Relaxed structures: amorphous Be2La2O5 on 4H-SiC

The learned potential PET-MAD made the insulator by melting and quenching. DFT then relaxed each cell, the stacks only partly.

A periodic stack with two interfaces, and hydrogen caps where the channel is cut (Be22C120H24La22O67Si120), relaxed in r2SCAN:
375
Lattice="9.2284 5.328 0 -9.2284 5.328 0 0 0 43.7699" pbc="T T T"
Si -4.645 2.688 0.002
Si 1.594 2.713 0.002
Si -6.166 5.399 0.042
Si -1.564 7.982 0.045
Si 4.625 2.686 0.101
Si 6.157 5.275 0.079
C -3.075 1.777 0.549
C 0.022 1.786 0.537
C -1.538 4.447 0.522
C -7.675 4.451 0.619
C -4.636 4.457 0.619
C 1.554 4.477 0.602
C 0.009 7.117 0.572
C 3.085 1.815 0.695
C 4.595 4.459 0.673
C -3.083 7.093 0.663
C 3.074 7.128 0.659
C -1.521 9.759 0.671
Si -3.074 1.778 2.488
Si 0.003 1.778 2.478
Si 3.077 1.783 2.548
Si -7.686 4.438 2.51
Si -4.62 4.442 2.512
Si -1.537 4.44 2.467
Si 1.541 4.447 2.503
Si 4.605 4.444 2.539
Si -3.077 7.097 2.532
Si 0.003 7.104 2.494
Si 3.074 7.108 2.525
Si -1.531 9.765 2.533
C -1.538 0.888 3.142
C 1.538 0.888 3.142
C -6.152 3.552 3.142
C -3.076 3.552 3.142
C 0 3.552 3.142
C 3.076 3.552 3.142
C 6.152 3.552 3.142
C -4.614 6.216 3.142
C -1.538 6.216 3.142
C 1.538 6.216 3.142
C 4.614 6.216 3.142
C 0 8.88 3.142
Si -1.538 0.888 5.036
Si 1.538 0.888 5.036
Si -6.152 3.552 5.036
Si -3.076 3.552 5.036
Si 0 3.552 5.036
Si 3.076 3.552 5.036
Si 6.152 3.552 5.036
Si -4.614 6.216 5.036
Si -1.538 6.216 5.036
Si 1.538 6.216 5.036
Si 4.614 6.216 5.036
Si 0 8.88 5.036
C -3.076 1.776 5.666
C 0 1.776 5.666
C 3.076 1.776 5.666
C -7.69 4.44 5.666
C -4.614 4.44 5.666
C -1.538 4.44 5.666
C 1.538 4.44 5.666
C 4.614 4.44 5.666
C 7.69 4.44 5.666
C -3.076 7.104 5.666
C 0 7.104 5.666
C 3.076 7.104 5.666
Si -3.076 1.776 7.554
Si 0 1.776 7.554
Si 3.076 1.776 7.554
Si -7.69 4.44 7.554
Si -4.614 4.44 7.554
Si -1.538 4.44 7.554
Si 1.538 4.44 7.554
Si 4.614 4.44 7.554
Si 7.69 4.44 7.554
Si -3.076 7.104 7.554
Si 0 7.104 7.554
Si 3.076 7.104 7.554
C 0 0 8.178
C -4.614 2.664 8.178
C -1.538 2.664 8.178
C 1.538 2.664 8.178
C 4.614 2.664 8.178
C -6.152 5.328 8.178
C -3.076 5.328 8.178
C 0 5.328 8.178
C 3.076 5.328 8.178
C 6.152 5.328 8.178
C -1.538 7.992 8.178
C 1.538 7.992 8.178
Si 0 0 10.071
Si -4.614 2.664 10.071
Si -1.538 2.664 10.071
Si 1.538 2.664 10.071
Si 4.614 2.664 10.071
Si -6.152 5.328 10.071
Si -3.076 5.328 10.071
Si 0 5.328 10.071
Si 3.076 5.328 10.071
Si 6.152 5.328 10.071
Si -1.538 7.992 10.071
Si 1.538 7.992 10.071
C -3.076 1.776 10.702
C 0 1.776 10.702
C 3.076 1.776 10.702
C -7.69 4.44 10.702
C -4.614 4.44 10.702
C -1.538 4.44 10.702
C 1.538 4.44 10.702
C 4.614 4.44 10.702
C 7.69 4.44 10.702
C -3.076 7.104 10.702
C 0 7.104 10.702
C 3.076 7.104 10.702
H -3.076 1.776 11.772
H 0 1.776 11.772
H 3.076 1.776 11.772
H -7.69 4.44 11.772
H -4.614 4.44 11.772
H -1.538 4.44 11.772
H 1.538 4.44 11.772
H 4.614 4.44 11.772
H 7.69 4.44 11.772
H -3.076 7.104 11.772
H 0 7.104 11.772
H 3.076 7.104 11.772
H -3.076 1.776 15.632
H 0 1.776 15.632
H 3.076 1.776 15.632
H -7.69 4.44 15.632
H -4.614 4.44 15.632
H -1.538 4.44 15.632
H 1.538 4.44 15.632
H 4.614 4.44 15.632
H 7.69 4.44 15.632
H -3.076 7.104 15.632
H 0 7.104 15.632
H 3.076 7.104 15.632
C -3.076 1.776 16.702
C 0 1.776 16.702
C 3.076 1.776 16.702
C -7.69 4.44 16.702
C -4.614 4.44 16.702
C -1.538 4.44 16.702
C 1.538 4.44 16.702
C 4.614 4.44 16.702
C 7.69 4.44 16.702
C -3.076 7.104 16.702
C 0 7.104 16.702
C 3.076 7.104 16.702
Si 0 0 17.333
Si -4.614 2.664 17.333
Si -1.538 2.664 17.333
Si 1.538 2.664 17.333
Si 4.614 2.664 17.333
Si -6.152 5.328 17.333
Si -3.076 5.328 17.333
Si 0 5.328 17.333
Si 3.076 5.328 17.333
Si 6.152 5.328 17.333
Si -1.538 7.992 17.333
Si 1.538 7.992 17.333
C 0 0 19.227
C -4.614 2.664 19.227
C -1.538 2.664 19.227
C 1.538 2.664 19.227
C 4.614 2.664 19.227
C -6.152 5.328 19.227
C -3.076 5.328 19.227
C 0 5.328 19.227
C 3.076 5.328 19.227
C 6.152 5.328 19.227
C -1.538 7.992 19.227
C 1.538 7.992 19.227
Si -3.076 1.776 19.85
Si 0 1.776 19.85
Si 3.076 1.776 19.85
Si -7.69 4.44 19.85
Si -4.614 4.44 19.85
Si -1.538 4.44 19.85
Si 1.538 4.44 19.85
Si 4.614 4.44 19.85
Si 7.69 4.44 19.85
Si -3.076 7.104 19.85
Si 0 7.104 19.85
Si 3.076 7.104 19.85
C -3.076 1.776 21.738
C 0 1.776 21.738
C 3.076 1.776 21.738
C -7.69 4.44 21.738
C -4.614 4.44 21.738
C -1.538 4.44 21.738
C 1.538 4.44 21.738
C 4.614 4.44 21.738
C 7.69 4.44 21.738
C -3.076 7.104 21.738
C 0 7.104 21.738
C 3.076 7.104 21.738
Si -1.538 0.888 22.369
Si 1.538 0.888 22.369
Si -6.152 3.552 22.369
Si -3.076 3.552 22.369
Si 0 3.552 22.369
Si 3.076 3.552 22.369
Si 6.152 3.552 22.369
Si -4.614 6.216 22.369
Si -1.538 6.216 22.369
Si 1.538 6.216 22.369
Si 4.614 6.216 22.369
Si 0 8.88 22.369
C -1.538 0.888 24.262
C 1.538 0.888 24.262
C -6.152 3.552 24.262
C -3.076 3.552 24.262
C 0 3.552 24.262
C 3.076 3.552 24.262
C 6.152 3.552 24.262
C -4.614 6.216 24.262
C -1.538 6.216 24.262
C 1.538 6.216 24.262
C 4.614 6.216 24.262
C 0 8.88 24.262
Si 0.007 1.776 24.911
Si 3.071 1.776 24.912
Si -4.615 4.434 24.891
Si -1.535 4.442 24.894
Si 1.541 4.438 24.873
Si 4.612 4.431 24.892
Si -3.08 7.089 24.896
Si -0.004 7.103 24.896
Si 3.069 7.108 24.897
Si 6.159 7.098 24.874
Si -1.535 9.764 24.898
Si 1.53 9.766 24.9
C 1.554 4.447 26.73
C 6.174 7.077 26.743
C 0.022 1.777 26.824
C -4.623 4.407 26.784
C -1.523 4.438 26.784
C 4.609 4.409 26.782
C -6.168 7.09 26.827
C -3.097 7.051 26.794
C -0.02 7.093 26.792
C 3.054 7.112 26.808
C -1.535 9.744 26.794
C 1.51 9.762 26.78
Si 4.631 7.945 27.335
Si -1.518 2.657 27.39
Si 1.55 2.715 27.443
Si -6.181 5.286 27.416
Si -3.083 5.261 27.431
Si 0.035 5.317 27.39
Si 3.08 5.323 27.375
Si 6.155 5.294 27.382
Si -4.625 7.952 27.425
Si -1.57 7.957 27.381
Si 1.481 8.011 27.448
Si 9.22 5.323 27.458
O -1.606 2.744 29.029
O -6.204 5.201 29.028
O 0.244 5.269 29.026
O 6.069 5.278 29.016
O 3.014 5.355 29.025
O 4.836 7.785 29.012
O -1.748 7.925 29.034
O -0.064 0.036 29.097
O 1.555 3.006 29.086
O -3.112 4.987 29.095
O -4.512 7.868 29.085
O 1.33 8.06 29.081
Be -3.035 3.33 29.53
Be 1.672 4.664 29.626
Be 5.272 6.355 29.688
Be -3.134 8.086 29.726
La 0.355 1.735 30.727
La 2.691 7.371 30.721
La -5.135 5.848 30.807
La -0.615 9.082 30.84
La -1.224 5.059 30.892
O -2.931 3.174 31.056
O 1.841 5.101 31.219
O 4.873 6.318 31.172
O -3.123 8.19 31.251
O 2.654 2.142 31.737
La 4.108 4.086 31.674
Be -3.001 1.733 31.808
O 7.498 6.026 31.824
O -7.935 4.851 31.868
O -0.592 6.936 31.986
O -5.452 3.696 32.146
Be -3.762 3.784 32.297
O -3.284 5.322 32.368
O -0.111 3.465 32.563
Be -6.976 4.051 32.891
O -3.296 2.57 33.338
Be 7.45 5.615 33.313
O 1.732 7.825 33.412
La -2.486 7.219 33.539
La 1.13 5.321 33.585
O 3.654 5.34 33.807
La 1.907 1.59 33.865
O 4.426 2.803 34.005
O 6.395 4.655 33.968
O -0.585 0.865 34.219
O -6.604 4.764 34.283
Be 4.851 4.376 34.457
La 3.973 7.545 34.464
La -1.296 3.097 34.612
O -1.042 5.436 34.671
Be 0.764 7.93 34.694
O -0.712 8.29 34.904
O 1.291 3.266 35.329
Be -4.715 7.736 35.527
Be -6.574 4.787 35.794
O 1.251 6.997 35.853
La 7.946 4.875 36.039
O -3.509 6.774 36.013
O 4.7 4.21 36.121
O 6.257 6.806 36.092
O -5.218 4.278 36.419
O -5.935 6.987 36.361
O -7.891 4.705 36.618
Be 1.979 2.73 36.73
Be 3.393 4.89 36.773
Be -4.651 5.839 36.773
La -1.035 6.487 36.761
Be 5.271 5.823 36.903
O 3.777 6.426 36.867
O -1.134 3.88 37.249
La -3.335 3.3 37.511
O 0.848 1.815 37.699
O 2.573 4.001 37.714
Be -7.887 5.628 37.855
La 2.104 7.869 37.851
O -1.566 8.678 37.896
Be -0.025 3.112 38.057
O 5.772 5.386 38.315
O -4.116 5.685 38.328
La 4.754 2.745 38.46
Be 6.986 4.482 38.882
O 0.416 6.625 39.04
O -7.533 4.808 39.193
O 0.126 3.526 39.555
O 8.029 5.461 39.623
O -3.302 3.331 39.731
O 3.201 7.188 39.947
O 3.248 1.937 40.065
O -2.977 8.858 40.073
La 1.879 4.996 40.16
La -5.285 4.719 40.353
La 0.645 1.397 40.499
La -0.303 8.659 40.484
La 5.847 6.472 40.571
La -1.627 4.719 40.658
Be 3.299 2.06 41.619
Be 3.058 7.253 41.566
Be -3.167 8.741 41.622
O -1.53 2.6 41.979
O 0.127 5.329 42.04
O 1.882 2.778 42.133
O -3.286 5.306 42.088
O 3.147 5.637 42.11
O 1.692 7.976 42.083
O 4.401 8.005 42.12
O 0.033 10.454 42.13
O 4.656 2.711 42.21
O 6.129 4.957 42.245
O -6.191 5.737 42.186
O -1.773 7.979 42.177
Si -1.527 2.652 43.641
Si -3.126 5.339 43.726
Si 0.033 5.344 43.693
Si 1.561 8.014 43.741
Si 3.097 5.383 43.761
Si 0.009 10.622 43.752

A periodic stack with two interfaces, and hydrogen caps where the channel is cut (Be22C120H24La22O67Si120), relaxed in r2SCAN:
375
Lattice="9.2284 5.328 0 -9.2284 5.328 0 0 0 44.4373" pbc="T T T"
Si -1.548 2.634 0.014
Si 1.548 2.621 0.004
Si -3.054 5.306 0.042
Si 3.09 5.333 -0.002
Si -4.595 7.927 0.014
Si 1.572 8.008 0.032
Si -6.11 5.31 0.067
C -0.002 1.769 0.64
C -1.524 4.415 0.615
C 1.548 4.42 0.591
C 4.605 4.393 0.611
C -7.688 4.458 0.617
C -6.139 7.081 0.636
C -3.054 7.085 0.648
C 0.014 7.101 0.581
C 6.131 7.061 0.561
C -1.534 9.762 0.574
C -4.59 4.417 0.671
C 3.082 7.096 0.654
Si 0 1.774 2.516
Si -7.693 4.446 2.514
Si -4.609 4.433 2.533
Si -1.534 4.435 2.51
Si 1.539 4.436 2.497
Si 4.613 4.429 2.504
Si 7.69 4.44 2.486
Si -6.149 7.101 2.523
Si -3.071 7.103 2.52
Si 0.002 7.103 2.494
Si 3.078 7.101 2.523
Si 6.145 7.091 2.488
C -1.538 0.888 3.142
C 1.538 0.888 3.142
C -6.152 3.552 3.142
C -3.076 3.552 3.142
C 0 3.552 3.142
C 3.076 3.552 3.142
C 6.152 3.552 3.142
C -4.614 6.216 3.142
C -1.538 6.216 3.142
C 1.538 6.216 3.142
C 4.614 6.216 3.142
C 0 8.88 3.142
Si -1.538 0.888 5.036
Si 1.538 0.888 5.036
Si -6.152 3.552 5.036
Si -3.076 3.552 5.036
Si 0 3.552 5.036
Si 3.076 3.552 5.036
Si 6.152 3.552 5.036
Si -4.614 6.216 5.036
Si -1.538 6.216 5.036
Si 1.538 6.216 5.036
Si 4.614 6.216 5.036
Si 0 8.88 5.036
C -3.076 1.776 5.666
C 0 1.776 5.666
C 3.076 1.776 5.666
C -7.69 4.44 5.666
C -4.614 4.44 5.666
C -1.538 4.44 5.666
C 1.538 4.44 5.666
C 4.614 4.44 5.666
C 7.69 4.44 5.666
C -3.076 7.104 5.666
C 0 7.104 5.666
C 3.076 7.104 5.666
Si -3.076 1.776 7.554
Si 0 1.776 7.554
Si 3.076 1.776 7.554
Si -7.69 4.44 7.554
Si -4.614 4.44 7.554
Si -1.538 4.44 7.554
Si 1.538 4.44 7.554
Si 4.614 4.44 7.554
Si 7.69 4.44 7.554
Si -3.076 7.104 7.554
Si 0 7.104 7.554
Si 3.076 7.104 7.554
C 0 0 8.178
C -4.614 2.664 8.178
C -1.538 2.664 8.178
C 1.538 2.664 8.178
C 4.614 2.664 8.178
C -6.152 5.328 8.178
C -3.076 5.328 8.178
C 0 5.328 8.178
C 3.076 5.328 8.178
C 6.152 5.328 8.178
C -1.538 7.992 8.178
C 1.538 7.992 8.178
Si 0 0 10.071
Si -4.614 2.664 10.071
Si -1.538 2.664 10.071
Si 1.538 2.664 10.071
Si 4.614 2.664 10.071
Si -6.152 5.328 10.071
Si -3.076 5.328 10.071
Si 0 5.328 10.071
Si 3.076 5.328 10.071
Si 6.152 5.328 10.071
Si -1.538 7.992 10.071
Si 1.538 7.992 10.071
C -3.076 1.776 10.702
C 0 1.776 10.702
C 3.076 1.776 10.702
C -7.69 4.44 10.702
C -4.614 4.44 10.702
C -1.538 4.44 10.702
C 1.538 4.44 10.702
C 4.614 4.44 10.702
C 7.69 4.44 10.702
C -3.076 7.104 10.702
C 0 7.104 10.702
C 3.076 7.104 10.702
H -3.076 1.776 11.772
H 0 1.776 11.772
H 3.076 1.776 11.772
H -7.69 4.44 11.772
H -4.614 4.44 11.772
H -1.538 4.44 11.772
H 1.538 4.44 11.772
H 4.614 4.44 11.772
H 7.69 4.44 11.772
H -3.076 7.104 11.772
H 0 7.104 11.772
H 3.076 7.104 11.772
H -3.076 1.776 15.632
H 0 1.776 15.632
H 3.076 1.776 15.632
H -7.69 4.44 15.632
H -4.614 4.44 15.632
H -1.538 4.44 15.632
H 1.538 4.44 15.632
H 4.614 4.44 15.632
H 7.69 4.44 15.632
H -3.076 7.104 15.632
H 0 7.104 15.632
H 3.076 7.104 15.632
C -3.076 1.776 16.702
C 0 1.776 16.702
C 3.076 1.776 16.702
C -7.69 4.44 16.702
C -4.614 4.44 16.702
C -1.538 4.44 16.702
C 1.538 4.44 16.702
C 4.614 4.44 16.702
C 7.69 4.44 16.702
C -3.076 7.104 16.702
C 0 7.104 16.702
C 3.076 7.104 16.702
Si 0 0 17.333
Si -4.614 2.664 17.333
Si -1.538 2.664 17.333
Si 1.538 2.664 17.333
Si 4.614 2.664 17.333
Si -6.152 5.328 17.333
Si -3.076 5.328 17.333
Si 0 5.328 17.333
Si 3.076 5.328 17.333
Si 6.152 5.328 17.333
Si -1.538 7.992 17.333
Si 1.538 7.992 17.333
C 0 0 19.227
C -4.614 2.664 19.227
C -1.538 2.664 19.227
C 1.538 2.664 19.227
C 4.614 2.664 19.227
C -6.152 5.328 19.227
C -3.076 5.328 19.227
C 0 5.328 19.227
C 3.076 5.328 19.227
C 6.152 5.328 19.227
C -1.538 7.992 19.227
C 1.538 7.992 19.227
Si -3.076 1.776 19.85
Si 0 1.776 19.85
Si 3.076 1.776 19.85
Si -7.69 4.44 19.85
Si -4.614 4.44 19.85
Si -1.538 4.44 19.85
Si 1.538 4.44 19.85
Si 4.614 4.44 19.85
Si 7.69 4.44 19.85
Si -3.076 7.104 19.85
Si 0 7.104 19.85
Si 3.076 7.104 19.85
C -3.076 1.776 21.738
C 0 1.776 21.738
C 3.076 1.776 21.738
C -7.69 4.44 21.738
C -4.614 4.44 21.738
C -1.538 4.44 21.738
C 1.538 4.44 21.738
C 4.614 4.44 21.738
C 7.69 4.44 21.738
C -3.076 7.104 21.738
C 0 7.104 21.738
C 3.076 7.104 21.738
Si -1.538 0.888 22.368
Si 1.538 0.888 22.368
Si -6.152 3.552 22.368
Si -3.076 3.552 22.368
Si 0 3.552 22.368
Si 3.076 3.552 22.368
Si 6.152 3.552 22.368
Si -4.614 6.216 22.368
Si -1.538 6.216 22.368
Si 1.538 6.216 22.368
Si 4.614 6.216 22.368
Si 0 8.88 22.368
C -1.538 0.888 24.262
C 1.538 0.888 24.262
C -6.152 3.552 24.262
C -3.076 3.552 24.262
C 0 3.552 24.262
C 3.076 3.552 24.262
C 6.152 3.552 24.262
C -4.614 6.216 24.262
C -1.538 6.216 24.262
C 1.538 6.216 24.262
C 4.614 6.216 24.262
C 0 8.88 24.262
Si -4.608 4.446 24.845
Si -3.073 7.108 24.849
Si -3.066 1.774 24.869
Si -0.001 1.79 24.915
Si 3.067 1.777 24.918
Si -1.526 4.445 24.869
Si 1.54 4.426 24.938
Si 4.61 4.436 24.901
Si 7.681 4.437 24.873
Si -7.702 4.453 24.944
Si 0.006 7.107 24.913
Si 3.059 7.101 24.9
C 7.648 4.444 26.729
C -1.522 4.471 26.715
C -3.08 7.122 26.685
C -3.067 1.781 26.812
C -0.034 1.814 26.801
C -4.582 4.447 26.755
C 1.538 4.418 26.849
C 4.596 4.446 26.782
C -6.155 7.099 26.816
C 0.017 7.12 26.806
C -7.718 4.492 26.892
C 3.036 7.117 26.891
Si 4.606 7.991 27.079
Si -3.024 5.379 27.302
Si -1.547 8.002 27.334
Si 0.01 5.336 27.423
Si 6.119 5.309 27.415
Si 9.102 5.382 27.394
Si -4.604 7.983 27.358
Si 1.523 2.62 27.548
Si -1.539 2.751 27.455
Si -6.094 5.331 27.457
Si 3.068 5.29 27.516
Si 1.477 8.051 27.588
O -2.849 5.519 28.935
O 8.74 5.468 29.003
O -4.4 7.892 28.978
O -1.669 7.981 28.954
O -1.629 3.038 29.061
O -5.804 5.187 29.053
O 3.128 5.22 29.116
O -0.153 5.275 29.058
O 6.121 5.36 29.052
O 1.48 2.399 29.165
O 1.348 8.16 29.21
Be -1.566 4.608 29.521
Be -3.001 7.431 29.541
Be 7.422 5.583 29.867
La -7.77 5.252 30.307
La 4.473 4.271 30.694
La -0.386 7.121 30.884
La -4.01 5.056 31.002
O -1.584 4.801 31.114
O -2.983 7.455 31.079
La 0.385 3.436 31.188
O 7.369 5.651 31.389
O -6.14 5.01 31.978
O 0.261 9.239 31.968
O 0.528 1.319 32.139
O 2.555 3.637 32.1
Be 8.692 5.409 32.329
O 3.858 5.941 32.28
O 1.255 6.087 32.367
O -3.98 3.13 32.513
Be -2.925 7.572 32.737
La 2.876 8.075 32.738
Be 2.561 5.111 32.835
O -3.847 6.233 33.158
O 5.47 3.56 33.254
La 5.943 6.138 33.271
O -1.295 7.508 33.327
La -6.154 6.993 33.351
Be -0.318 8.841 33.438
O -0.466 3.966 33.885
O 8.15 4.96 33.864
La -2.78 4.377 34.084
O 2.525 5.049 34.513
O 1.009 8.607 34.53
La 0.281 6.107 34.585
Be 5.299 3.386 34.767
O -7.541 6.152 35.046
O 3.604 7.576 34.985
O -2.556 2.081 35.095
La -0.171 2.249 35.336
O 4.031 2.72 35.361
Be 7.751 4.694 35.354
Be -8.142 4.733 35.552
Be 3.11 6.162 35.602
Be 2.242 8.178 35.643
Be 3.036 3.955 35.71
O 6.321 4.113 35.79
O -3.11 4.706 36.323
O -0.368 10.338 36.359
O 1.754 3.33 36.541
O -6.908 4.174 36.474
O 3.924 5.143 36.526
O 1.846 6.861 36.535
Be 5.42 4.991 36.833
O -0.733 5.763 36.835
La -3.846 2.762 37.181
La -6.223 6.526 37.204
Be -1.856 4.721 37.4
O -1.351 3.103 37.632
La -1.999 7.559 37.76
O 6.094 5.808 37.928
La 1.264 5.029 38.053
O -5.114 4.74 38.498
La 1.87 8.628 38.55
La -0.945 0.9 38.563
O -4.254 7.405 38.552
O -2.48 5.489 38.772
O -7.914 5.6 38.777
Be -4 5.868 39.094
O -0.412 8.322 39.202
Be 4.223 2.956 39.633
O 2.672 2.745 39.665
O 2.536 6.262 39.763
O -3.796 2.975 39.889
Be -4.919 4.184 40.008
O -0.01 5.123 40.097
O -0.408 1.784 40.642
O 4.874 3.957 40.608
O -6.323 3.763 40.7
O -4.393 5.647 40.67
La -1.999 4.181 40.912
La -7.29 6.134 40.972
La 4.57 6.405 40.961
La 1.797 4.281 41.341
La 0.035 7.354 41.367
Be 5.372 3.702 42.038
Be -0.682 1.468 42.111
Be -4.371 6.014 42.197
Be -6.126 3.58 42.268
O -0.004 0.203 42.742
O 5.95 5.033 42.727
O -1.545 2.542 42.806
O 1.584 2.505 42.805
O -5.907 5.236 42.841
O -3.114 5.325 42.843
O 0.001 5.319 42.76
O 3.135 5.418 42.801
O -4.5 7.74 42.774
O -1.573 7.976 42.757
O 4.409 8.082 42.785
O 1.729 8.186 42.83
Si -0.001 0.016 44.394
Si 0.007 5.31 44.403
Si 6.123 5.256 44.363
Si -1.543 7.981 44.39
Si 4.596 7.987 44.427
